Relaxed structures: P63/mmc InGaO3(10-12) on Pmn21 Ag3PS4(100)

2 cells of InGaO3(10-12) on 2 of Ag3PS4(100), with [1-210] along [001]; the film is strained by +2.8% and −2.3% in the plane and +0.1% along its normal. The learned potential PET-MAD placed the film on the substrate, for up to three pairs of terminations. DFT then relaxed up to 6 Å on each side of the interface, with the rest of the substrate held and the rest of the film rigid, and the same atoms of each slab alone.

The strained slab of P63/mmc InGaO3(10-12) alone (28 Ga, 28 In and 84 O atoms), relaxed in r2SCAN+rVV10:
140
Lattice="6.4887 0 0 0 13.7094 0 0 0 32" pbc="T T F"
O 1.669 9.501 6.918
O 1.78 5.683 7.182
O 5.032 5.71 7.195
O 4.144 11.723 7.313
O 0.166 0.839 7.734
O 3.438 0.946 7.713
Ga 0.165 5.385 7.873
Ga 3.403 5.409 7.882
In 3.33 9.937 7.999
In 0.285 9.158 8.284
In 1.803 2.05 8.352
In 5.04 2.093 8.351
Ga 3.531 12.911 8.55
O 0.17 3.584 8.557
O 3.409 3.619 8.575
Ga 0.163 12.991 8.804
O 4.939 8.931 9.179
O 0.156 6.663 9.41
O 0.187 11.205 9.371
O 3.406 6.493 9.494
O 1.838 13.515 9.527
O 5.045 13.519 9.612
O 1.848 8.804 9.668
O 3.321 11.293 9.724
Ga 5.016 6.878 10.305
Ga 1.801 6.983 10.339
O 1.795 2.297 10.495
O 5.017 2.311 10.504
In 0.168 3.669 10.823
In 3.399 3.732 10.795
In 5.002 10.567 10.759
In 1.765 10.542 10.88
O 1.753 5.129 11.171
O 5.057 5.109 11.176
Ga 1.8 0.471 11.295
Ga 5.023 0.492 11.343
O 5.023 7.801 11.969
O 1.77 7.748 12.113
O 0.105 10.013 12.12
O 1.756 12.392 12.086
O 5.031 12.383 12.075
O 0.174 0.928 12.161
O 3.4 0.909 12.18
O 3.426 10 12.189
O 0.153 3.585 12.994
O 3.397 3.585 12.994
Ga 0.152 8.197 12.958
Ga 3.396 8.197 12.958
In 1.776 4.985 13.398
In 5.02 4.985 13.398
In 0.151 11.84 13.399
In 3.395 11.84 13.399
Ga 0.154 1.775 13.841
Ga 3.398 1.775 13.841
O 0.154 6.386 13.803
O 3.398 6.386 13.803
O 1.776 2.212 14.725
O 5.02 2.212 14.725
O 0.152 9.038 14.672
O 3.396 9.038 14.672
O 1.773 11.299 14.744
O 5.017 11.299 14.744
O 0.15 13.66 14.653
O 3.394 13.66 14.653
O 1.775 4.862 15.593
O 5.019 4.862 15.593
Ga 1.774 9.474 15.557
Ga 5.019 9.474 15.557
In 0.154 6.261 15.996
In 3.398 6.261 15.996
In 1.773 13.116 15.997
In 5.017 13.116 15.997
Ga 1.776 3.051 16.439
Ga 5.02 3.051 16.439
O 1.776 7.662 16.401
O 5.02 7.662 16.401
O 1.772 1.227 17.252
O 5.017 1.227 17.252
O 0.154 3.488 17.323
O 3.398 3.488 17.323
O 1.774 10.314 17.271
O 5.019 10.314 17.271
O 0.151 12.575 17.342
O 3.395 12.575 17.342
O 0.153 6.138 18.191
O 3.397 6.138 18.191
Ga 0.152 10.75 18.155
Ga 3.396 10.75 18.155
In 0.151 0.683 18.595
In 3.395 0.683 18.595
In 1.776 7.538 18.595
In 5.02 7.538 18.595
Ga 0.154 4.327 19.038
Ga 3.398 4.327 19.038
O 0.154 8.939 18.999
O 3.398 8.939 18.999
O 0.151 11.611 19.806
O 3.396 11.611 19.806
O 0.151 2.486 19.89
O 3.395 2.486 19.89
O 1.775 4.752 19.927
O 5.019 4.752 19.927
O 1.773 0.15 19.951
O 5.017 0.15 19.951
Ga 1.773 12.022 20.616
Ga 5.018 12.022 20.616
O 1.774 7.409 20.807
O 5.019 7.409 20.807
In 1.773 2.017 21.238
In 5.017 2.017 21.238
In 0.152 8.786 21.183
In 3.397 8.786 21.183
O 1.774 10.217 21.476
O 5.019 10.217 21.476
Ga 1.775 5.552 21.698
Ga 5.019 5.552 21.698
O 1.773 12.679 22.373
O 5.018 12.679 22.373
O 1.774 3.749 22.473
O 5.018 3.749 22.473
O 0.152 6.048 22.536
O 3.397 6.048 22.536
O 0.15 1.28 22.63
O 3.394 1.28 22.63
Ga 0.151 13.235 23.157
Ga 3.396 13.235 23.157
O 0.151 8.995 23.455
O 3.395 8.995 23.455
In 1.773 10.463 23.619
In 5.017 10.463 23.619
In 0.149 3.204 24.005
In 3.394 3.204 24.005
Ga 0.151 7.147 24.128
Ga 3.395 7.147 24.128
O 0.151 11.727 24.265
O 3.396 11.727 24.265
O 1.773 6.918 24.838
O 5.017 6.918 24.838
O 1.771 2.801 25.093
O 5.015 2.801 25.093
